Relaxed crystal structures

Mg2Zn3SeS4 (I-4m2), relaxed in HSE06:
{"group": "I-4m2", "cell": {"a": 3.933, "c": 28.015}, "sites": [["Mg", "4e", 0, 0, 0.1929], ["Zn", "2a", 0, 0, 0], ["Zn", "4e", 0, 0, 0.4061], ["Se", "2c", 0, 0.5, 0.25], ["S", "4f", 0, 0.5, 0.0469], ["S", "4f", 0, 0.5, 0.6411]]}

Ca2Zn3SeS4 (I-4m2), relaxed in HSE06:
{"group": "I-4m2", "cell": {"a": 4.054, "c": 29.822}, "sites": [["Ca", "4e", 0, 0, 0.1863], ["Zn", "2a", 0, 0, 0], ["Zn", "4e", 0, 0, 0.4156], ["Se", "2c", 0, 0.5, 0.25], ["S", "4f", 0, 0.5, 0.0422], ["S", "4f", 0, 0.5, 0.6272]]}

Mg2Cd3SeS4 (I-4m2), relaxed in HSE06:
{"group": "I-4m2", "cell": {"a": 4.142, "c": 29.204}, "sites": [["Mg", "4e", 0, 0, 0.1983], ["Cd", "2a", 0, 0, 0], ["Cd", "4e", 0, 0, 0.3985], ["Se", "2c", 0, 0.5, 0.25], ["S", "4f", 0, 0.5, 0.0507], ["S", "4f", 0, 0.5, 0.6523]]}

Ca2Zn3TeS4 (I-4m2), relaxed in HSE06:
{"group": "I-4m2", "cell": {"a": 4.113, "c": 30.37}, "sites": [["Ca", "4e", 0, 0, 0.1795], ["Zn", "2a", 0, 0, 0], ["Zn", "4e", 0, 0, 0.4189], ["Te", "2c", 0, 0.5, 0.25], ["S", "4f", 0, 0.5, 0.0405], ["S", "4f", 0, 0.5, 0.6222]]}

Mg2Zn3TeS4 (I-4m2), relaxed in HSE06:
{"group": "I-4m2", "cell": {"a": 4.006, "c": 28.451}, "sites": [["Mg", "4e", 0, 0, 0.1856], ["Zn", "2a", 0, 0, 0], ["Zn", "4e", 0, 0, 0.4098], ["Te", "2c", 0, 0.5, 0.25], ["S", "4f", 0, 0.5, 0.0451], ["S", "4f", 0, 0.5, 0.6356]]}

Ca2Cd3Se4S (I-4m2), relaxed in HSE06:
{"group": "I-4m2", "cell": {"a": 4.415, "c": 31.453}, "sites": [["Ca", "4e", 0, 0, 0.199], ["Cd", "2a", 0, 0, 0], ["Cd", "4e", 0, 0, 0.4047], ["S", "2c", 0, 0.5, 0.25], ["Se", "4f", 0, 0.5, 0.0477], ["Se", "4f", 0, 0.5, 0.6434]]}

Ca2Zn3S5 (I-4m2), relaxed in HSE06:
{"group": "I-4m2", "cell": {"a": 4.023, "c": 29.502}, "sites": [["Ca", "4e", 0, 0, 0.19], ["Zn", "2a", 0, 0, 0], ["Zn", "4e", 0, 0, 0.4137], ["S", "2c", 0, 0.5, 0.25], ["S", "4f", 0, 0.5, 0.0431], ["S", "4f", 0, 0.5, 0.63]]}
